Relaxed structures: Cmcm Ca3VN3(001) on F-43m AlAs(110)

2 cells of Ca3VN3(001) on 4 of AlAs(110), with [110] along [1-1-2]; the film is strained by +4.3% and −0.6% in the plane and −0.8% along its normal. The learned potential PET-MAD placed the film on the substrate, for up to three pairs of terminations. DFT then relaxed up to 6 Å on each side of the interface, with the rest of the substrate held and the rest of the film rigid, and the same atoms of each slab alone.

The interface (36 Al, 36 As, 54 Ca, 54 N and 18 V atoms), relaxed in r2SCAN+rVV10:
198
Lattice="4.0073 5.6672 0 -12.0219 5.6672 0 0 0 51.84" pbc="T T F"
As -6.015 4.08 6.671
As -2.008 4.08 6.671
As 2 4.08 6.671
As -6.015 9.747 6.671
Al -8.018 5.238 7.35
Al -4.011 5.238 7.35
Al -0.003 5.238 7.35
Al -8.018 10.905 7.35
Al -6.01 2.849 8.793
Al -2.003 2.849 8.793
Al 2.004 2.848 8.793
Al -6.01 8.516 8.793
As -0.001 1.425 8.906
As -8.015 7.093 8.906
As -4.008 7.093 8.906
As -0.001 7.093 8.906
As -6.01 4.222 10.87
As -2.003 4.222 10.87
As 2.005 4.222 10.87
Al -8.013 5.652 10.909
Al -4.006 5.652 10.909
Al 0.001 5.652 10.909
As -6.01 9.889 10.87
Al -8.013 11.32 10.909
As 0 1.417 12.892
Al -6.011 2.834 12.892
Al -2.004 2.834 12.892
Al 2.004 2.834 12.892
As -8.015 7.084 12.892
As -4.007 7.084 12.892
As 0 7.084 12.892
Al -6.011 8.501 12.892
Al 0 0 14.896
As -6.011 4.25 14.896
As -2.004 4.25 14.896
As 2.004 4.25 14.896
Al -8.015 5.667 14.896
Al -4.007 5.667 14.896
Al 0 5.667 14.896
As -6.011 9.918 14.896
As 0 1.417 16.899
Al -6.011 2.834 16.899
Al -2.004 2.834 16.899
Al 2.004 2.834 16.899
As -8.015 7.084 16.899
As -4.007 7.084 16.899
As 0 7.084 16.899
Al -6.011 8.501 16.899
As -5.981 4.245 18.866
As 1.982 4.244 18.926
As -2.01 4.287 18.906
Al -7.998 5.631 18.854
Al 0.005 5.689 18.921
Al 3.991 5.667 18.92
As -6.016 9.937 18.855
Al -4.013 5.716 18.966
As -7.983 7.085 20.796
Al -10.037 8.35 20.812
Al -5.994 8.516 20.829
Al -6.008 2.84 20.861
Al -2.01 2.938 20.941
As 0.049 7.103 20.946
As -0.101 1.409 20.967
As -3.988 7.1 21.017
As -5.956 4.263 22.744
Al -7.961 5.756 22.84
As -6.042 9.908 22.768
Al 0.16 5.643 22.913
Al -8.044 11.198 22.903
As 2.006 3.838 23.046
As -1.942 4.277 23.021
Al -4.117 5.772 23.177
N 0.565 6.381 24.616
N -0.232 0.406 24.736
Ca -4.055 3.008 24.861
V 2.059 5.36 24.922
Ca -0.297 2.68 25.117
N -4.278 5.904 25.101
Ca -7.233 8.319 25.085
Ca -9.815 5.617 25.254
Ca -6.631 4.813 25.441
V -3.954 7.699 25.41
Ca -1.734 5.813 25.452
N -2.235 8.092 25.609
N -5.052 9.066 25.611
N 1.919 4.667 26.462
N -0.673 2.271 27.592
Ca 3.882 5.527 27.621
V -1.901 3.596 27.715
N -9.717 6.04 27.713
N -7.654 8.286 27.702
N -3.645 3.133 27.797
N -6.745 5.158 27.838
N -1.579 5.373 27.801
Ca -4.297 5.6 27.819
Ca 0.705 6.329 27.767
V -7.951 6.507 27.768
Ca 1.766 2.806 27.902
Ca -2.019 8.323 27.873
Ca -5.337 9.221 27.881
Ca -0.596 2.116 30.288
Ca -3.847 3.072 30.289
N 1.694 3.088 30.286
Ca -6.607 4.949 30.288
V 2.03 4.87 30.288
Ca -1.568 5.734 30.289
Ca -9.858 5.905 30.289
N -4.317 5.921 30.286
N 0.892 6.275 30.286
V -3.981 7.704 30.288
N -2.214 8.158 30.291
Ca -7.579 8.567 30.289
N -5.119 9.108 30.286
N -8.225 10.991 30.291
N -0.785 2.259 32.794
Ca 1.674 2.8 32.791
N -3.689 3.214 32.787
V -1.919 3.665 32.791
N -6.796 5.093 32.794
N -1.58 5.444 32.793
Ca -4.337 5.634 32.791
N -9.7 6.047 32.787
Ca 0.705 6.417 32.791
V -7.93 6.499 32.791
N -7.591 8.278 32.793
Ca -2.057 8.3 32.792
Ca -5.306 9.251 32.791
Ca -8.068 11.134 32.792
Ca -0.596 2.116 35.295
Ca -3.847 3.072 35.296
N 1.694 3.088 35.294
Ca -6.607 4.949 35.295
V 2.03 4.87 35.295
Ca -1.568 5.734 35.296
Ca -9.858 5.905 35.296
N -4.317 5.921 35.294
N 0.892 6.275 35.293
V -3.981 7.704 35.295
N -2.214 8.158 35.299
Ca -7.579 8.567 35.296
N -5.119 9.108 35.293
N -8.225 10.991 35.299
N -0.785 2.259 37.801
Ca 1.674 2.8 37.798
N -3.689 3.214 37.794
V -1.919 3.665 37.798
N -6.796 5.093 37.801
N -1.58 5.444 37.8
Ca -4.337 5.634 37.798
N -9.7 6.047 37.794
Ca 0.705 6.417 37.798
V -7.93 6.499 37.798
N -7.591 8.278 37.8
Ca -2.057 8.3 37.799
Ca -5.306 9.251 37.798
Ca -8.068 11.134 37.799
Ca -0.596 2.116 40.302
Ca -3.847 3.072 40.303
N 1.694 3.088 40.301
Ca -6.607 4.949 40.302
V 2.03 4.87 40.302
Ca -1.568 5.734 40.303
Ca -9.858 5.905 40.303
N -4.317 5.921 40.301
N 0.892 6.275 40.3
V -3.981 7.704 40.302
N -2.214 8.158 40.306
Ca -7.579 8.567 40.303
N -5.119 9.108 40.3
N -8.225 10.991 40.306
N -0.747 2.271 42.778
Ca 1.717 2.789 42.759
N -3.683 3.168 42.803
V -1.923 3.633 42.816
N -6.758 5.105 42.778
N -1.62 5.406 42.756
Ca -4.294 5.623 42.759
N -9.694 6.002 42.803
Ca 0.695 6.379 42.755
V -7.934 6.467 42.816
N -7.631 8.24 42.756
Ca -2.079 8.332 42.751
Ca -5.316 9.212 42.755
Ca -8.09 11.166 42.751
N 3.77 5.369 45.132
Ca -1.666 5.813 45.146
N -2.241 8.203 45.132
Ca -7.677 8.647 45.146
Ca -0.45 2.12 45.184
N 1.724 3.151 45.159
V 1.996 4.92 45.223
Ca -6.461 4.954 45.184
N -4.287 5.985 45.159
N 0.774 6.253 45.157
V -4.015 7.754 45.223
N -5.237 9.087 45.157
Ca -3.882 2.876 45.27
Ca -9.893 5.71 45.27

The strained slab of Cmcm Ca3VN3(001) alone (54 Ca, 54 N and 18 V atoms), relaxed in r2SCAN+rVV10:
126
Lattice="4.0073 5.6672 0 -12.0219 5.6672 0 0 0 33.6" pbc="T T F"
Ca -3.893 2.889 6.784
V 2.019 4.921 6.785
Ca -9.904 5.723 6.784
V -3.992 7.755 6.785
Ca -0.442 2.106 6.872
N 1.758 3.127 6.889
Ca -6.454 4.939 6.872
N 3.794 5.378 6.943
Ca -1.647 5.837 6.902
N -4.254 5.96 6.889
N 0.811 6.281 6.897
N -2.217 8.211 6.943
Ca -7.658 8.67 6.903
N -5.2 9.115 6.897
V -1.913 3.637 9.213
V -7.924 6.47 9.213
N -0.732 2.279 9.307
Ca 1.737 2.805 9.298
N -3.659 3.173 9.282
N -6.743 5.112 9.307
N -1.608 5.409 9.322
Ca -4.274 5.639 9.298
N -9.67 6.007 9.282
Ca 0.729 6.372 9.3
N -7.619 8.243 9.322
Ca -2.06 8.329 9.32
Ca -5.282 9.206 9.3
Ca -8.07 11.163 9.32
Ca -0.583 2.122 11.793
Ca -3.835 3.078 11.794
N 1.707 3.094 11.791
V 2.043 4.876 11.793
Ca -6.594 4.955 11.793
Ca -1.555 5.74 11.794
Ca -9.846 5.911 11.794
N -4.304 5.927 11.791
N 0.905 6.281 11.791
V -3.968 7.71 11.793
N -2.201 8.164 11.796
Ca -7.566 8.573 11.794
N -5.106 9.114 11.791
N -8.212 10.997 11.796
N -0.773 2.265 14.299
Ca 1.687 2.806 14.296
N -3.676 3.22 14.292
V -1.907 3.671 14.296
N -6.784 5.099 14.299
N -1.568 5.45 14.298
Ca -4.324 5.64 14.296
N -9.687 6.053 14.292
Ca 0.717 6.423 14.296
V -7.918 6.505 14.296
N -7.579 8.284 14.298
Ca -2.045 8.306 14.297
Ca -5.293 9.257 14.296
Ca -8.056 11.14 14.297
Ca -0.583 2.122 16.8
Ca -3.835 3.078 16.801
N 1.707 3.094 16.799
V 2.043 4.876 16.8
Ca -6.594 4.955 16.8
Ca -1.555 5.74 16.801
Ca -9.846 5.911 16.801
N -4.304 5.927 16.799
N 0.905 6.281 16.798
V -3.968 7.71 16.8
N -2.201 8.164 16.804
Ca -7.566 8.573 16.801
N -5.106 9.114 16.798
N -8.212 10.997 16.804
N -0.773 2.265 19.306
Ca 1.687 2.806 19.303
N -3.676 3.22 19.299
V -1.907 3.671 19.303
N -6.784 5.099 19.306
N -1.568 5.45 19.305
Ca -4.324 5.64 19.303
N -9.687 6.053 19.299
Ca 0.717 6.423 19.303
V -7.918 6.505 19.303
N -7.579 8.284 19.305
Ca -2.045 8.306 19.304
Ca -5.293 9.257 19.303
Ca -8.056 11.14 19.304
Ca -0.583 2.122 21.807
Ca -3.835 3.078 21.808
N 1.707 3.094 21.806
V 2.043 4.876 21.807
Ca -6.594 4.955 21.807
Ca -1.555 5.74 21.808
Ca -9.846 5.911 21.808
N -4.304 5.927 21.806
N 0.905 6.281 21.805
V -3.968 7.71 21.807
N -2.201 8.164 21.811
Ca -7.566 8.573 21.808
N -5.106 9.114 21.805
N -8.212 10.997 21.811
N -0.734 2.277 24.283
Ca 1.729 2.796 24.264
N -3.671 3.175 24.308
V -1.91 3.639 24.321
N -6.745 5.111 24.283
N -1.608 5.412 24.261
Ca -4.282 5.629 24.264
N -9.681 6.008 24.308
Ca 0.708 6.385 24.259
V -7.921 6.473 24.321
N -7.619 8.246 24.261
Ca -2.067 8.338 24.256
Ca -5.303 9.219 24.259
Ca -8.078 11.172 24.256
N 3.783 5.375 26.637
N -2.228 8.209 26.637
Ca -0.437 2.126 26.689
N 1.737 3.157 26.664
V 2.008 4.926 26.728
Ca -6.448 4.96 26.689
Ca -1.653 5.819 26.651
N -4.274 5.991 26.664
N 0.787 6.259 26.662
V -4.003 7.76 26.728
Ca -7.664 8.653 26.651
N -5.224 9.093 26.662
Ca -3.87 2.882 26.775
Ca -9.88 5.716 26.775
